Relaxed surfaces of Mo2TcB2 (P4/mbm)

Miller indices refer to the conventional cell with roughly a = 6.0 Å, c = 3.1 Å. A slab's termination, or an adsorbate's site, needn't be the most stable one. Unless it was free, the lattice is the bulk crystal's, which may come from another functional.

A (201) slab (20 B, 20 Mo and 10 Tc atoms), relaxed in r2SCAN:
50
Lattice="5.9684 0 0 0 8.6269 0 0 0 24.1748" pbc="T T F"
B 5.253 0.557 7.38
B 3.7 4.871 7.38
Mo 4.142 2.603 7.622
Mo 4.811 6.916 7.622
Tc 2.998 0.249 7.847
Tc 5.955 4.563 7.847
B 2.284 4.002 7.997
B 0.7 8.315 7.997
Mo 0.947 2.002 8.139
Mo 2.037 6.316 8.139
B 5.309 2.869 9.509
B 3.643 7.182 9.509
Mo 4.899 0.556 9.652
Mo 4.053 4.869 9.652
Tc 2.987 2.45 9.879
Tc 5.966 6.763 9.879
Mo 1.026 4.238 10.242
Mo 1.958 8.552 10.242
B 0.676 1.936 10.403
B 2.308 6.249 10.403
B 3.645 0.829 11.61
B 5.307 5.143 11.61
Mo 4.936 2.838 11.764
Mo 4.017 7.152 11.764
Tc 0 0.369 12.087
Tc 2.984 4.682 12.087
Mo 1.951 2.213 12.411
Mo 1.033 6.526 12.411
B 0.661 4.221 12.565
B 2.323 8.535 12.565
B 3.66 3.115 13.771
B 5.293 7.428 13.771
Mo 4.01 0.812 13.933
Mo 4.942 5.126 13.933
Tc 0.002 2.601 14.296
Tc 2.982 6.914 14.296
Mo 1.069 0.182 14.523
Mo 1.915 4.495 14.523
B 2.325 2.182 14.666
B 0.659 6.495 14.666
Mo 3.931 3.048 16.036
Mo 5.021 7.362 16.036
B 5.269 1.049 16.178
B 3.684 5.362 16.178
Tc 2.971 0.488 16.328
Tc 0.013 4.801 16.328
Mo 1.158 2.448 16.552
Mo 1.826 6.761 16.552
B 0.715 0.18 16.795
B 2.269 4.494 16.795

A (211) slab (24 B, 24 Mo and 12 Tc atoms), relaxed in r2SCAN with the first 20 atoms held:
60
Lattice="6.7322 0 0 -2.8818 8.1313 0 0 0 26.0752" pbc="T T F"
Mo 4.039 3.573 11.343
B 4.449 1.276 11.367
B -1.078 7.272 11.462
Tc -0.236 2.498 11.692
Mo -0.047 5.195 11.723
Mo 3.425 7.932 11.66
B 4.456 5.855 11.921
Mo 2.221 1.423 12.04
B 1.81 3.719 12.017
Tc 0.969 7.501 12.705
B 3.009 3.152 13.393
Mo 2.598 5.448 13.37
B 0.363 1.016 13.489
Mo 4.866 1.676 13.687
Tc 5.055 4.373 13.718
Mo -1.488 7.071 13.75
B 3.015 7.73 13.948
B 0.37 5.594 14.043
Mo 0.78 3.298 14.067
Tc 2.409 1.245 14.732
B 4.518 5.62 7.408
B 1.844 3.425 7.532
Mo -2.664 7.854 7.471
Tc -0.268 6.887 7.685
B 0.734 2.091 7.827
Mo -0.312 4.21 7.759
Mo 2.948 1.375 7.87
B 1.837 7.981 7.928
Mo 2.185 5.713 8.019
Tc 3.854 3.773 8.557
Mo 5.5 1.728 9.126
B 2.982 7.519 9.361
B 0.371 5.371 9.499
Tc 1.168 0.66 9.646
Mo -1.827 6.053 9.665
Mo 1.438 3.283 9.791
B -0.812 3.96 9.913
B 3.291 1.841 10.025
Mo 0.764 7.689 10.018
Tc 2.405 5.65 10.64
B 1.544 5.052 15.393
Mo 1.182 7.344 15.414
B 5.619 2.933 15.497
Mo 3.356 3.596 15.634
Mo -0.081 0.843 15.74
Tc 3.647 6.223 15.751
B 4.426 1.499 15.922
B -1.048 7.516 16.019
Mo -0.666 5.21 16.119
Tc 0.957 3.111 16.924
Mo 2.606 1.161 17.395
Mo 1.849 5.485 17.608
Tc 5.075 0.025 17.715
Mo 5.134 2.704 17.67
B 4.086 4.786 17.725
B 0.155 7.044 17.669
B 2.97 3.433 17.903
Mo -2.082 7.111 17.931
B 0.288 1.232 18.003
Tc -0.526 5.044 18.596

A (110) slab (12 B, 12 Mo and 6 Tc atoms), relaxed in r2SCAN with the first 10 atoms held:
30
Lattice="3.1146 0 0 0 8.4406 0 0 0 26.746" pbc="T T F"
Mo 1.557 2.11 11.51
Tc 0 0 12.17
Tc 0 4.22 12.17
Mo 1.557 6.33 12.83
B 0 2.11 13.325
Mo 1.557 0.66 14.28
Mo 1.557 3.561 14.28
B 0 5.375 14.28
B 0 7.286 14.28
B 0 2.11 15.236
Mo 1.557 6.33 7.541
Tc 0 4.259 7.946
Tc 0 8.402 7.946
Mo 1.557 2.11 8.653
B 0 6.33 9.178
B 0 1.173 10.05
B 0 3.047 10.05
Mo 1.557 4.855 10.029
Mo 1.557 7.805 10.029
B 0 6.33 11.025
Mo 1.557 6.33 15.708
Tc 0 0.015 16.43
Tc 0 4.205 16.43
Mo 1.557 2.11 17.06
B 0 6.33 17.467
B 0 1.165 18.427
B 0 3.056 18.427
Mo 1.557 4.868 18.539
Mo 1.557 7.793 18.539
B 0 6.33 19.208

A (111) slab (40 B, 40 Mo and 20 Tc atoms), relaxed in r2SCAN:
100
Lattice="6.7322 0 0 -2.8818 13.1524 0 0 0 27.11" pbc="T T F"
B 3.26 1.22 7.518
B -0.709 12.996 7.508
Mo 1.138 1.785 7.861
Mo -0.379 8.449 7.86
B 5.955 3.302 7.955
B 4.522 9.917 7.954
Tc -0.202 10.955 8.432
Tc 5.313 1.168 8.494
Mo 3.628 3.252 8.535
Tc 3.942 7.736 8.545
Tc 1.169 4.403 8.572
Mo 5.452 5.47 8.617
Mo 2.316 9.902 8.631
Mo -2.58 12.202 8.554
B 3.205 5.524 8.885
B 1.874 12.056 9.122
Mo 1.485 6.922 9.389
Mo 2.946 0.32 9.546
B -0.775 7.515 9.799
B 0.432 9.019 9.805
B 0.659 0.965 9.866
B 1.838 2.43 9.857
Mo -0.395 2.998 10.214
Mo -1.797 9.611 10.19
B 4.456 4.521 10.373
B 3.021 11.141 10.361
Mo 5.459 0.184 11.019
Tc 3.829 2.381 11.04
Mo 2.209 4.503 11.017
Tc -0.254 5.622 11.004
Mo 4.029 6.748 10.987
Tc 2.391 8.906 11.026
Mo 0.743 11.045 10.995
Tc -1.744 12.198 11.11
B 1.813 6.682 11.715
B 3.263 0.058 11.783
Mo -0.036 8.145 11.943
Mo 1.409 1.584 11.961
B 5.902 2.153 12.312
B 0.387 3.653 12.3
B 4.446 8.707 12.292
B -1.082 10.216 12.303
Mo 4.9 4.223 12.689
Mo 3.394 10.766 12.684
B 3.011 5.723 12.843
B 1.554 12.268 12.845
Mo 4.048 1.33 13.534
Tc 2.445 3.487 13.54
Mo 0.791 5.637 13.538
Tc 6.496 0.19 13.555
Tc 5.055 6.766 13.555
Mo 2.587 7.895 13.572
Tc 0.933 10.045 13.57
Mo -0.67 12.203 13.576
B 1.824 1.265 14.265
B 0.367 7.809 14.267
Mo -0.016 2.766 14.426
Mo -1.522 9.31 14.421
B 4.46 3.316 14.808
B 5.665 4.825 14.818
B 2.991 9.88 14.81
B 4.209 11.38 14.798
Mo 1.969 11.949 15.149
Mo 3.414 5.387 15.167
B 2.997 0.322 15.327
B 1.565 6.85 15.395
Tc 5.122 1.334 16
Mo 0.801 0.196 16.091
Mo 2.635 2.487 16.115
Tc 0.987 4.626 16.084
Mo -0.651 6.784 16.123
Tc 3.632 7.911 16.106
Mo 1.169 9.03 16.093
Tc -0.451 11.151 16.07
B 0.357 2.391 16.749
B -1.078 9.011 16.737
Mo 5.175 3.921 16.92
Mo 3.773 10.535 16.896
B 2.72 12.568 17.244
B 2.946 4.513 17.305
B 4.153 6.018 17.311
B 1.54 11.103 17.253
Mo 3.314 0.06 17.564
Mo 1.893 6.61 17.721
B 1.504 1.476 17.988
B 0.173 8.009 18.225
Mo 1.062 3.63 18.479
Mo 4.658 8.062 18.493
Tc 2.209 9.129 18.538
Mo 5.958 1.33 18.556
Tc -0.564 5.796 18.565
Mo -0.25 10.28 18.575
Tc -1.935 12.364 18.616
Tc 3.581 2.577 18.678
B 5.588 3.616 19.156
Mo 3.757 5.083 19.25
B 4.155 10.231 19.155
Mo 2.24 11.747 19.249
B 4.087 0.537 19.603
B 0.118 12.312 19.592

A (221) slab (24 B, 24 Mo and 12 Tc atoms), relaxed in r2SCAN with the first 24 atoms held:
60
Lattice="8.4406 0 0 4.2203 7.5241 0 0 0 24.598" pbc="T T F"
Mo 0.66 0.317 10.238
Mo 3.561 0.317 10.238
B 2.11 2.142 10.32
Mo 6.33 3.709 10.784
B 5.375 1.606 11.111
B 7.286 1.606 11.111
Tc 4.22 5.368 11.111
Tc 8.441 5.368 11.111
Mo 10.551 7.028 11.439
B 2.11 1.07 11.902
Mo 3.561 2.895 11.985
Mo 9.1 2.895 11.985
B 10.551 4.721 12.067
Mo 6.33 6.287 12.531
Tc 4.22 0.423 12.858
Tc 8.441 0.423 12.858
B 5.375 4.185 12.858
B 7.286 4.185 12.858
Mo 6.33 2.082 13.185
B 2.11 3.649 13.649
Mo 3.561 5.474 13.732
Mo 9.1 5.474 13.732
B 10.551 7.299 13.814
Mo 2.11 1.342 14.278
Mo 10.551 5.937 7.508
B 2.976 3.889 7.718
B 9.685 3.889 7.718
Tc 4.233 0.164 7.756
Tc 8.428 0.164 7.756
Mo 2.11 1.757 8.158
B 6.33 6.996 8.399
B 6.33 3.442 8.492
Mo 4.848 5.256 8.518
Mo 7.813 5.256 8.518
Mo 6.33 1.11 9.097
Tc 4.279 2.796 9.201
Tc 8.381 2.796 9.201
B 9.605 6.515 9.411
B 11.497 6.515 9.411
Mo 10.551 4.381 9.825
B 6.33 6.021 10.163
Tc 4.217 2.937 14.611
Tc 8.444 2.937 14.611
B 5.372 6.772 14.56
B 7.289 6.772 14.56
Mo 6.33 4.697 14.889
B 6.33 2.352 15.447
B 10.551 6.246 15.516
Mo 4.841 0.499 15.637
Mo 7.82 0.499 15.637
Mo 10.551 3.99 15.924
Tc 4.245 5.552 16.297
Tc 8.416 5.552 16.297
B 1.208 1.899 16.398
B 3.012 1.899 16.398
Mo 6.33 7.233 16.525
B 6.33 1.466 16.993
Mo 4.915 3.123 17.019
Mo 7.746 3.123 17.019
B 6.33 4.973 17.193

A (211) slab (48 B, 48 Mo and 24 Tc atoms), relaxed in r2SCAN:
120
Lattice="8.6269 0 0 -4.1292 12.6909 0 0 0 26.7403" pbc="T T F"
Tc 4.347 12.671 7.476
B 5.99 5.81 8.077
Mo 1.884 11.907 8.121
B -0.406 12.139 8.06
B 2.555 2.739 8.172
Mo -0.38 5.453 8.156
B 4.794 9.051 8.193
Tc 6.472 3.549 8.295
B 3.918 10.586 8.337
B 6.844 1.276 8.394
Mo 4.02 4.478 8.422
Tc 0.114 9.906 8.367
Mo -2.394 10.851 8.405
Mo 0.23 2.384 8.477
B 1.669 4.22 8.505
Mo 2.506 8.707 8.525
B 0.469 7.546 8.613
Mo -1.771 8.002 8.649
Mo 4.546 1.591 8.71
Tc 2.131 0.696 9.028
Tc 4.49 7.049 9.224
Mo 1.996 6.197 9.764
B -0.352 6.61 10.024
Mo 4.16 12.531 9.983
B 6.01 0.295 10.065
B -1.491 9.796 10.147
B 4.888 3.44 10.194
Tc 2.313 10.558 10.177
Mo 6.291 5.264 10.33
Mo -0.141 11.695 10.335
Mo 2.583 3.098 10.443
Tc 0.238 4.329 10.407
Mo 4.782 9.545 10.458
Mo 6.967 2.364 10.625
B 3.95 5.035 10.578
B -2.429 11.385 10.583
B 0.592 1.92 10.677
B 2.844 8.228 10.682
Mo 0.52 8.631 10.734
Tc -2.042 7.775 11.167
Tc 4.581 1.494 11.403
Mo 2.035 0.618 11.864
B -0.305 0.987 12.014
Mo 4.236 6.899 12.006
B 1.94 7.31 11.989
B 7.186 4.193 12.137
B 0.82 10.53 12.128
Tc 2.286 4.989 12.22
Mo -0.113 6.157 12.332
Mo 2.206 12.377 12.317
Mo -1.463 10.191 12.404
Tc 4.76 11.386 12.447
Mo 4.837 3.967 12.454
B 6.252 5.796 12.606
B -0.125 12.147 12.588
B 2.883 2.658 12.711
B 5.142 9.013 12.705
Mo 2.855 9.423 12.67
Mo 0.538 3.012 12.777
Tc 6.62 2.155 13.26
Tc 0.495 8.58 13.48
B 1.973 1.723 14.035
Mo -2.05 7.724 13.963
B 4.233 8.077 14.029
Mo 4.26 1.312 14.071
B 0.863 4.939 14.134
B 3.111 11.28 14.152
Mo -0.049 0.544 14.336
Mo 2.279 6.769 14.286
Tc -1.774 12.04 14.294
Mo -1.399 4.579 14.408
Mo 0.78 11.05 14.424
Tc 4.83 5.746 14.52
B 6.296 0.205 14.612
B -0.071 6.542 14.604
Mo 2.879 3.837 14.734
B -1.207 9.749 14.726
B 5.175 3.426 14.751
Mo 5.08 10.118 14.876
Tc 2.535 9.241 15.337
Tc 0.53 2.961 15.573
Mo 6.596 2.104 16.006
B 4.271 2.508 16.058
Mo 0.148 8.372 16.115
B -2.104 8.815 16.063
B 3.165 5.701 16.163
B -3.212 12.042 16.157
Mo 2.333 1.191 16.282
Tc -1.75 6.407 16.333
Mo 4.532 7.638 16.297
Mo 0.825 5.471 16.41
Mo 3.127 11.731 16.405
B 2.227 7.296 16.546
Tc 4.803 0.178 16.563
B -0.021 0.94 16.594
B -1.159 4.126 16.717
B 1.105 10.44 16.676
Mo -1.174 10.896 16.757
Mo 5.119 4.539 16.977
Tc 2.625 3.686 17.516
Tc 4.984 10.039 17.713
Mo 2.57 9.145 18.03
Mo 0.259 2.734 18.091
B 6.646 3.189 18.127
Mo 4.609 2.029 18.215
B 5.447 6.515 18.235
Mo 3.095 6.258 18.319
Mo -1.741 8.351 18.263
B 0.271 9.46 18.346
Mo -3.246 12.576 18.335
B 3.197 0.15 18.403
Tc 7.001 0.83 18.374
Tc 0.643 7.187 18.445
B 2.321 1.685 18.547
Mo -1.132 5.282 18.584
B 4.56 7.997 18.568
Mo 1.103 11.52 18.619
B 1.126 4.926 18.663
B 3.392 11.287 18.68
Tc -1.361 10.756 19.265
